Relaxed structures: Cs5Sr2Sb3

In Cs5Sr2Sb3, a fraction x of the Sb atoms was replaced by Bi. Every composition used one cell of 10 atoms with 3 of these sites, and the atoms and the lattice relaxed.

Cs5Sr2Sb3 (I4/mmm), relaxed in PBEsol (SIESTA):
{"group": "I4/mmm", "cell": {"a": 5.866, "c": 27.033}, "sites": [["Cs", "2b", 0, 0, 0.5], ["Cs", "8g", 0, 0.5, 0.097], ["Sb", "2a", 0, 0, 0], ["Sb", "4e", 0, 0, 0.3107], ["Sr", "4d", 0, 0.5, 0.25]]}
